Relaxed crystal structures

ThCo2Sn (Fm-3m), relaxed in r2SCAN:
{"group": "Fm-3m", "cell": {"a": 6.665}, "sites": [["Th", "4a", 0, 0, 0], ["Sn", "4b", 0.5, 0.5, 0.5], ["Co", "8c", 0.25, 0.25, 0.25]]}

PaCo2Sn (Fm-3m), relaxed in r2SCAN:
{"group": "Fm-3m", "cell": {"a": 6.533}, "sites": [["Pa", "4a", 0, 0, 0], ["Sn", "4b", 0.5, 0.5, 0.5], ["Co", "8c", 0.25, 0.25, 0.25]]}

Zr2Co3Sn2 (R3m), relaxed in r2SCAN:
{"group": "R3m", "cell": {"a": 4.381, "c": 21.362}, "sites": [["Zr", "3a", 0, 0, 0], ["Co", "3a", 0, 0, 0.1268], ["Sn", "3a", 0, 0, 0.2522], ["Co", "3a", 0, 0, 0.38], ["Zr", "3a", 0, 0, 0.5077], ["Co", "3a", 0, 0, 0.6315], ["Sn", "3a", 0, 0, 0.7572]]}
